Relaxed crystal structures

Cu2FeSc2O6 (P2/m), relaxed in r2SCAN+U:
{"group": "P2/m", "cell": {"a": 5.713, "b": 3.31, "c": 13.87, "beta": 89.75}, "sites": [["Cu", "1d", 0.5, 0, 0], ["Cu", "1b", 0, 0.5, 0], ["Sc", "2m", 0.8341, 0, 0.7937], ["Sc", "2n", 0.3369, 0.5, 0.8006], ["Fe", "2m", 0.1694, 0, 0.585], ["Cu", "2n", 0.6665, 0.5, 0.5873], ["O", "2m", 0.5041, 0, 0.8684], ["O", "2n", -0.0011, 0.5, 0.8672], ["O", "2m", 0.1757, 0, 0.7261], ["O", "2n", 0.664, 0.5, 0.7262], ["O", "2m", 0.1535, 0, 0.4281], ["O", "2n", 0.6784, 0.5, 0.4378]]}

Y4Cu2MnFeO10 (Pm), relaxed in r2SCAN+U:
{"group": "Pm", "cell": {"a": 6.119, "b": 3.533, "c": 11.466, "beta": 90.14}, "sites": [["Cu", "1a", 0.6667, 0, 0.006], ["Cu", "1b", 0.1813, 0.5, 0.9949], ["Y", "1a", 0.3394, 0, 0.7372], ["Y", "1b", 0.8416, 0.5, 0.2607], ["Y", "1a", 0.3374, 0, 0.2367], ["Y", "1b", 0.839, 0.5, 0.7686], ["Fe", "1a", 0.0035, 0, 0.5018], ["Mn", "1b", 0.508, 0.5, 0.5007], ["O", "1a", 0.3317, 0, 0.5186], ["O", "1b", 0.8433, 0.5, 0.4842], ["O", "1a", 0.9862, 0, 0.6695], ["O", "1b", 0.4912, 0.5, 0.3375], ["O", "1a", 0.0229, 0, 0.3338], ["O", "1b", 0.5282, 0.5, 0.6628], ["O", "1a", 0.6592, 0, 0.8474], ["O", "1b", 0.1666, 0.5, 0.1538], ["O", "1a", 0.6798, 0, 0.1648], ["O", "1b", 0.1866, 0.5, 0.8356]]}

Y8Cu4MnFe3O20 (Pm), relaxed in r2SCAN+U:
{"group": "Pm", "cell": {"a": 6.107, "b": 7.057, "c": 11.511, "beta": 89.94}, "sites": [["Cu", "1a", 0.67, 0, 0.0055], ["Cu", "1b", 0.6696, 0.5, 0.0053], ["Cu", "2c", 0.1635, 0.2458, 0.9949], ["Y", "1a", 0.3351, 0, 0.7394], ["Y", "1b", 0.3324, 0.5, 0.7409], ["Y", "2c", 0.8329, 0.2511, 0.2612], ["Y", "1a", 0.3326, 0, 0.2349], ["Y", "1b", 0.3301, 0.5, 0.2317], ["Y", "2c", 0.8304, 0.2508, 0.7653], ["Mn", "1a", -0.0001, 0, 0.5004], ["Fe", "1b", -0.0013, 0.5, 0.5007], ["Fe", "2c", 0.4983, 0.2506, 0.4991], ["O", "1a", 0.3376, 0, 0.5153], ["O", "1b", 0.3264, 0.5, 0.5163], ["O", "2c", 0.8272, 0.2544, 0.4838], ["O", "1a", 0.9836, 0, 0.6628], ["O", "1b", 0.9829, 0.5, 0.6678], ["O", "2c", 0.4815, 0.2516, 0.3322], ["O", "1a", 0.0175, 0, 0.3387], ["O", "1b", 0.0188, 0.5, 0.3336], ["O", "2c", 0.516, 0.2513, 0.6661], ["O", "1a", 0.6582, 0, 0.847], ["O", "1b", 0.6566, 0.5, 0.8474], ["O", "2c", 0.1544, 0.2473, 0.153], ["O", "1a", 0.6774, 0, 0.1643], ["O", "1b", 0.6772, 0.5, 0.1636], ["O", "2c", 0.1742, 0.2477, 0.8365]]}

Lu8Cu4Mn3FeO20 (Pm), relaxed in r2SCAN+U:
{"group": "Pm", "cell": {"a": 5.988, "b": 6.907, "c": 11.43, "beta": 90.08}, "sites": [["Cu", "1a", 0.6625, 0, 0.0071], ["Cu", "1b", 0.664, 0.5, 0.007], ["Cu", "2c", 0.1712, 0.254, 0.9935], ["Lu", "1a", 0.3318, 0, 0.7355], ["Lu", "1b", 0.334, 0.5, 0.7343], ["Lu", "2c", 0.8334, 0.249, 0.2644], ["Lu", "1a", 0.3285, 0, 0.232], ["Lu", "1b", 0.3312, 0.5, 0.2336], ["Lu", "2c", 0.8313, 0.2492, 0.7698], ["Fe", "1a", -0.0042, 0, 0.5018], ["Mn", "1b", -0.0011, 0.5, 0.5014], ["Mn", "2c", 0.5, 0.2501, 0.5], ["O", "1a", 0.3227, 0, 0.5223], ["O", "1b", 0.3272, 0.5, 0.5229], ["O", "2c", 0.8284, 0.2464, 0.4788], ["O", "1a", 0.9764, 0, 0.6713], ["O", "1b", 0.9759, 0.5, 0.6657], ["O", "2c", 0.4777, 0.2496, 0.3356], ["O", "1a", 0.0222, 0, 0.3319], ["O", "1b", 0.0225, 0.5, 0.3377], ["O", "2c", 0.5254, 0.2491, 0.6635], ["O", "1a", 0.6509, 0, 0.8478], ["O", "1b", 0.6531, 0.5, 0.8473], ["O", "2c", 0.1554, 0.2523, 0.1531], ["O", "1a", 0.6758, 0, 0.1667], ["O", "1b", 0.6769, 0.5, 0.1672], ["O", "2c", 0.1802, 0.2523, 0.8334]]}

Lu4Cu4Mn3FeSc4O20 (Pm), relaxed in r2SCAN+U:
{"group": "Pm", "cell": {"a": 5.866, "b": 6.741, "c": 11.397, "beta": 90.11}, "sites": [["Cu", "1a", 0.6625, 0, 0.0071], ["Cu", "1b", 0.6652, 0.5, 0.0063], ["Cu", "2c", 0.1735, 0.2548, 0.9957], ["Lu", "1a", 0.3331, 0, 0.7383], ["Lu", "1b", 0.3359, 0.5, 0.737], ["Lu", "2c", 0.8346, 0.2493, 0.2635], ["Sc", "1a", 0.3292, 0, 0.2352], ["Sc", "1b", 0.3325, 0.5, 0.2362], ["Sc", "2c", 0.833, 0.2482, 0.7682], ["Fe", "1a", -0.0031, 0, 0.5026], ["Mn", "1b", 0.0012, 0.5, 0.502], ["Mn", "2c", 0.5018, 0.2504, 0.5011], ["O", "1a", 0.323, 0, 0.5267], ["O", "1b", 0.3282, 0.5, 0.5279], ["O", "2c", 0.8292, 0.2463, 0.4756], ["O", "1a", 0.9702, 0, 0.6729], ["O", "1b", 0.9708, 0.5, 0.6663], ["O", "2c", 0.472, 0.2504, 0.3366], ["O", "1a", 0.0344, 0, 0.3302], ["O", "1b", 0.0343, 0.5, 0.3368], ["O", "2c", 0.537, 0.2487, 0.666], ["O", "1a", 0.666, 0, 0.8472], ["O", "1b", 0.6699, 0.5, 0.8459], ["O", "2c", 0.1714, 0.2528, 0.156], ["O", "1a", 0.6633, 0, 0.1678], ["O", "1b", 0.6648, 0.5, 0.1676], ["O", "2c", 0.1684, 0.2523, 0.8346]]}

Lu4Cu4Mn3FeSc4O20 (Cm), relaxed in r2SCAN+U:
{"group": "Cm", "cell": {"a": 11.735, "b": 6.741, "c": 11.395, "beta": 90.12}, "sites": [["Cu", "2a", 0.337, 0, 0.0063], ["Cu", "2a", 0.832, 0, 0.0067], ["Cu", "4b", 0.0891, 0.2574, 0.9954], ["Lu", "2a", 0.169, 0, 0.739], ["Lu", "2a", 0.6704, 0, 0.7357], ["Lu", "4b", 0.9197, 0.2497, 0.2633], ["Sc", "2a", 0.1673, 0, 0.2342], ["Sc", "2a", 0.6684, 0, 0.2367], ["Sc", "4b", 0.919, 0.2489, 0.768], ["Fe", "2a", 0.9988, 0, 0.5021], ["Mn", "2a", 0.5049, 0, 0.5018], ["Mn", "4b", 0.2529, 0.2454, 0.5009], ["O", "2a", 0.1627, 0, 0.5275], ["O", "2a", 0.6676, 0, 0.5272], ["O", "4b", 0.917, 0.247, 0.4753], ["O", "2a", 0.9872, 0, 0.6726], ["O", "2a", 0.4883, 0, 0.6659], ["O", "4b", 0.2383, 0.2476, 0.3363], ["O", "2a", 0.0197, 0, 0.33], ["O", "2a", 0.5198, 0, 0.3368], ["O", "4b", 0.271, 0.2475, 0.6658], ["O", "2a", 0.3376, 0, 0.8462], ["O", "2a", 0.8354, 0, 0.8465], ["O", "4b", 0.0881, 0.2534, 0.1558], ["O", "2a", 0.3354, 0, 0.1671], ["O", "2a", 0.8336, 0, 0.1679], ["O", "4b", 0.0866, 0.2528, 0.8343]]}

Lu4Cu4Mn3FeSc4O20 (P1), relaxed in r2SCAN+U:
{"group": "P1", "cell": {"a": 5.821, "b": 6.767, "c": 11.416, "alpha": 90.11, "beta": 90.07, "gamma": 90.02}, "sites": [["Cu", "1a", 0.6667, 0, 0.9945], ["Cu", "1a", 0.6682, 0.5005, 0.0027], ["Cu", "1a", 0.1769, 0.2555, 0.9938], ["Cu", "1a", 0.1765, 0.745, 0.003], ["Lu", "1a", 0.3377, -0.0049, 0.7356], ["Lu", "1a", 0.8391, 0.2536, 0.7363], ["Lu", "1a", 0.3396, 0.4953, 0.2628], ["Lu", "1a", 0.8394, 0.756, 0.2607], ["Sc", "1a", 0.3375, 0.0037, 0.2321], ["Sc", "1a", 0.8408, 0.2462, 0.2313], ["Sc", "1a", 0.3407, 0.5035, 0.7633], ["Sc", "1a", 0.8407, 0.7487, 0.7649], ["Fe", "1a", 0.0109, -0.0012, 0.4976], ["Mn", "1a", 0.0038, 0.4971, 0.4985], ["Mn", "1a", 0.5078, 0.254, 0.4981], ["Mn", "1a", 0.5082, 0.7516, 0.4981], ["O", "1a", 0.3403, -0.0006, 0.5244], ["O", "1a", 0.3434, 0.5004, 0.4714], ["O", "1a", 0.8434, 0.2453, 0.5249], ["O", "1a", 0.8474, 0.7544, 0.472], ["O", "1a", 0.9857, 0.9736, 0.6691], ["O", "1a", 0.0234, 0.0259, 0.327], ["O", "1a", 0.021, 0.5238, 0.6631], ["O", "1a", 0.9836, 0.4731, 0.3343], ["O", "1a", 0.4859, 0.2766, 0.6621], ["O", "1a", 0.5238, 0.2254, 0.3334], ["O", "1a", 0.5237, 0.7261, 0.663], ["O", "1a", 0.4867, 0.7779, 0.3343], ["O", "1a", 0.6682, -0.0019, 0.8346], ["O", "1a", 0.6709, 0.0014, 0.1546], ["O", "1a", 0.6717, 0.5015, 0.8421], ["O", "1a", 0.6711, 0.4984, 0.1633], ["O", "1a", 0.1739, 0.2547, 0.8333], ["O", "1a", 0.1751, 0.2521, 0.154], ["O", "1a", 0.1749, 0.7461, 0.8425], ["O", "1a", 0.1735, 0.7498, 0.1634]]}
